Relaxed structures: R-3m Bi(01-12) on Imma BaAg2(011)

4 cells of Bi(01-12) on 3 of BaAg2(011), with [2-201] along [11-1]; the film is strained by +3.9% and −4.7% in the plane and +0.5% along its normal. The learned potential PET-MAD placed the film on the substrate, for up to three pairs of terminations. DFT then relaxed up to 6 Å on each side of the interface, with the rest of the substrate held and the rest of the film rigid, and the same atoms of each slab alone.

The interface (Ag24Ba12Bi32), relaxed in r2SCAN+rVV10:
68
Lattice="2.4748 5.7813 0 -12.3739 5.7813 0 0 0 35.84" pbc="T T F"
Ba 0.002 2.184 7.065
Ba -7.422 7.965 7.065
Ba -2.473 7.965 7.065
Ag -9.895 5.672 7.5
Ag -4.946 5.672 7.5
Ag 0.004 5.672 7.5
Ag -7.42 4.563 8.117
Ag -2.47 4.563 8.117
Ag -9.895 10.345 8.117
Ag -2.471 2.035 9.424
Ag -9.896 7.817 9.424
Ag -4.946 7.817 9.424
Ag 0.003 0.983 10.404
Ag -7.421 6.764 10.404
Ag -2.472 6.764 10.404
Ba -4.952 4.423 10.523
Ba -0.002 4.423 10.523
Ba -7.427 10.204 10.523
Ba -2.463 1.97 12.815
Ba -9.871 7.715 12.911
Ba -4.963 7.736 12.878
Ag -7.402 5.427 13.024
Ag -2.46 5.458 13.029
Ag -9.897 11.189 12.975
Ag -0.015 4.346 13.952
Ag -4.897 4.394 14.02
Ag -7.412 10.162 14.06
Ag 0.047 1.725 15.177
Ag -2.446 7.543 15.224
Ag -7.417 7.556 15.328
Ag 0.013 6.446 15.923
Ag -4.861 6.453 16.074
Ag -9.897 6.466 16.214
Ba -7.311 4.166 16.329
Ba -9.995 9.919 16.29
Ba -2.41 4.059 16.424
Bi -6.599 7.353 18.328
Bi -2.4 7.688 18.735
Bi 0.395 6.466 18.838
Bi -10.659 5.115 19.089
Bi -4.366 5.364 19.091
Bi -0.32 3.369 19.186
Bi -9.891 8.005 19.3
Bi -7.834 4.377 19.724
Bi -2.55 7.873 22.054
Bi -0.822 3.612 22.257
Bi -3.581 4.86 22.305
Bi -7.072 6.289 22.306
Bi -8.833 10.92 22.312
Bi 0.788 6.309 22.402
Bi -9.681 7.792 22.432
Bi -5.377 8.839 22.492
Bi -0.428 3.356 25.595
Bi -6.615 6.247 25.595
Bi -2.284 7.692 25.595
Bi -8.471 10.583 25.595
Bi -3.835 5.004 25.724
Bi 0.496 6.45 25.724
Bi -10.022 7.895 25.724
Bi -5.691 9.34 25.724
Bi -0.733 3.534 28.65
Bi -6.92 6.425 28.65
Bi -2.589 7.871 28.65
Bi -8.776 10.761 28.65
Bi -3.459 4.753 28.838
Bi 0.872 6.199 28.838
Bi -9.646 7.644 28.838
Bi -5.315 9.089 28.838

The strained slab of R-3m Bi(01-12) alone (Bi32), relaxed in r2SCAN+rVV10:
32
Lattice="2.4748 5.7813 0 -12.3739 5.7813 0 0 0 23.04" pbc="T T F"
Bi -0.347 3.472 6.681
Bi -6.534 6.363 6.681
Bi -2.203 7.808 6.681
Bi -8.39 10.699 6.681
Bi -3.819 5.147 6.841
Bi 0.512 6.593 6.841
Bi -10.006 8.038 6.842
Bi -5.675 9.483 6.842
Bi -0.717 3.691 9.771
Bi -6.904 6.582 9.77
Bi -2.573 8.027 9.77
Bi -8.76 10.918 9.77
Bi -3.467 4.926 9.927
Bi 0.864 6.371 9.927
Bi -9.654 7.816 9.927
Bi -5.323 9.262 9.927
Bi -0.498 3.536 13.179
Bi -6.685 6.427 13.179
Bi -2.354 7.872 13.179
Bi -8.541 10.763 13.179
Bi -3.905 5.184 13.307
Bi 0.426 6.629 13.307
Bi -10.092 8.075 13.307
Bi -5.761 9.52 13.307
Bi -0.803 3.714 16.233
Bi -6.99 6.605 16.233
Bi -2.659 8.05 16.233
Bi -8.846 10.941 16.233
Bi -3.529 4.933 16.422
Bi 0.802 6.378 16.422
Bi -9.716 7.824 16.422
Bi -5.385 9.269 16.422
